Relaxed structures from a DFT study of cyclo[CH2CHCHCHCH2CHCHCH] adsorbed on Rh(111)

They can include metastable forms and reference structures, such as a clean host or a free molecule. Learned potentials proposed many of the starting structures, and made any amorphous part.

A slab (C8H10Rh64), relaxed in rev-vdW-DF2 with the first 32 atoms held:
82
Lattice="10.7803 0 0 -5.3901 9.336 0 0 0 22.5" pbc="T T F"
Rh 0 1.556 6
Rh 2.695 1.556 6
Rh 5.39 1.556 6
Rh 8.085 1.556 6
Rh -1.347 3.89 6
Rh 1.347 3.89 6
Rh 4.043 3.89 6
Rh 6.738 3.89 6
Rh -2.695 6.224 6
Rh 0 6.224 6
Rh 2.695 6.224 6
Rh 5.39 6.224 6
Rh -4.043 8.558 6
Rh -1.348 8.558 6
Rh 1.348 8.558 6
Rh 4.043 8.558 6
Rh 1.347 0.778 8.2
Rh 4.043 0.778 8.2
Rh 6.738 0.778 8.2
Rh 9.433 0.778 8.2
Rh 0 3.112 8.2
Rh 2.695 3.112 8.2
Rh 5.39 3.112 8.2
Rh 8.085 3.112 8.2
Rh -1.347 5.446 8.2
Rh 1.347 5.446 8.2
Rh 4.043 5.446 8.2
Rh 6.738 5.446 8.2
Rh -2.695 7.78 8.2
Rh 0 7.78 8.2
Rh 2.695 7.78 8.2
Rh 5.39 7.78 8.2
Rh 2.678 0 10.361
Rh 5.385 0.006 10.351
Rh -1.336 2.32 10.38
Rh 1.33 2.328 10.368
Rh 4.022 2.34 10.373
Rh 6.739 2.342 10.364
Rh -0.006 4.666 10.358
Rh 2.692 4.681 10.37
Rh 5.388 4.692 10.378
Rh 8.078 4.675 10.364
Rh -1.36 7.005 10.354
Rh 1.351 7.007 10.357
Rh 4.056 7.008 10.376
Rh 6.72 7.024 10.401
Rh 2.71 9.332 10.373
Rh 5.381 9.332 10.418
Rh 2.724 1.58 12.522
Rh 5.385 1.573 12.524
Rh 8.048 1.59 12.52
Rh -1.349 3.898 12.528
Rh 1.33 3.902 12.522
Rh 4.041 3.894 12.524
Rh 6.731 3.901 12.531
Rh -2.679 6.202 12.522
Rh -0.01 6.225 12.519
Rh 2.667 6.205 12.523
Rh -1.318 8.556 12.504
Rh 1.299 8.579 12.504
Rh -0.037 1.556 12.645
Rh -3.991 8.551 12.643
Rh 5.401 6.237 12.652
Rh 3.967 8.573 12.665
C 1.436 0.448 14.578
H 2.335 1.108 14.6
H 3.011 6.767 14.624
C 3.909 7.426 14.598
C 0.193 1.182 14.731
C 5.154 6.687 14.732
C -3.628 8.396 14.734
C 3.586 8.812 14.755
H -2.548 8.254 14.88
H 2.505 8.96 14.896
H 0.382 2.209 15.079
H 4.967 5.666 15.097
C 9.771 0.579 15.433
C 6.36 7.3 15.427
H 9.06 1.406 15.592
H -3.707 6.476 15.591
H 10.075 0.241 16.447
H 6.057 7.647 16.437

A slab (C8H10Rh64), relaxed in rev-vdW-DF2 with the first 32 atoms held:
82
Lattice="10.7803 0 0 -5.3901 9.336 0 0 0 22.5" pbc="T T F"
Rh 0 1.556 6
Rh 2.695 1.556 6
Rh 5.39 1.556 6
Rh 8.085 1.556 6
Rh -1.347 3.89 6
Rh 1.347 3.89 6
Rh 4.043 3.89 6
Rh 6.738 3.89 6
Rh -2.695 6.224 6
Rh 0 6.224 6
Rh 2.695 6.224 6
Rh 5.39 6.224 6
Rh -4.043 8.558 6
Rh -1.348 8.558 6
Rh 1.348 8.558 6
Rh 4.043 8.558 6
Rh 1.347 0.778 8.2
Rh 4.043 0.778 8.2
Rh 6.738 0.778 8.2
Rh 9.433 0.778 8.2
Rh 0 3.112 8.2
Rh 2.695 3.112 8.2
Rh 5.39 3.112 8.2
Rh 8.085 3.112 8.2
Rh -1.347 5.446 8.2
Rh 1.347 5.446 8.2
Rh 4.043 5.446 8.2
Rh 6.738 5.446 8.2
Rh -2.695 7.78 8.2
Rh 0 7.78 8.2
Rh 2.695 7.78 8.2
Rh 5.39 7.78 8.2
Rh 1.335 2.33 10.37
Rh 4.027 2.349 10.373
Rh 6.73 2.335 10.35
Rh 9.43 2.328 10.357
Rh -0.002 4.674 10.358
Rh 2.691 4.686 10.368
Rh 5.381 4.682 10.36
Rh 8.076 4.677 10.353
Rh -1.358 7.005 10.364
Rh 1.365 6.999 10.38
Rh 4.041 7.011 10.417
Rh 6.71 7.006 10.401
Rh -2.717 9.326 10.378
Rh -0.007 9.331 10.364
Rh 2.706 9.325 10.373
Rh 5.391 9.321 10.377
Rh 0.001 1.589 12.523
Rh 2.69 1.555 12.525
Rh 5.372 1.551 12.523
Rh 8.042 1.587 12.504
Rh -1.353 3.898 12.519
Rh 1.328 3.898 12.522
Rh 4.035 3.852 12.522
Rh 6.754 3.865 12.503
Rh -2.668 6.221 12.522
Rh -0.009 6.221 12.528
Rh -1.361 8.558 12.531
Rh 1.299 8.573 12.52
Rh 5.423 6.182 12.64
Rh 2.676 6.255 12.643
Rh -4.05 8.542 12.653
Rh 3.99 8.616 12.668
H -0.324 1.006 14.627
H 4.247 4.419 14.599
C 4.367 5.528 14.577
C 4.945 9.235 14.599
C 5.731 5.941 14.732
C 3.11 6.236 14.73
C -4.571 8.527 14.732
C 3.584 8.819 14.757
H 8.303 0.343 14.899
H 6.396 5.077 14.878
H 2.314 5.557 15.075
H -3.781 9.2 15.1
C 6.284 7.176 15.425
C 3.028 7.578 15.434
H -3.426 6.972 15.59
H 1.956 7.776 15.595
H 5.832 7.264 16.436
H 3.476 7.483 16.446
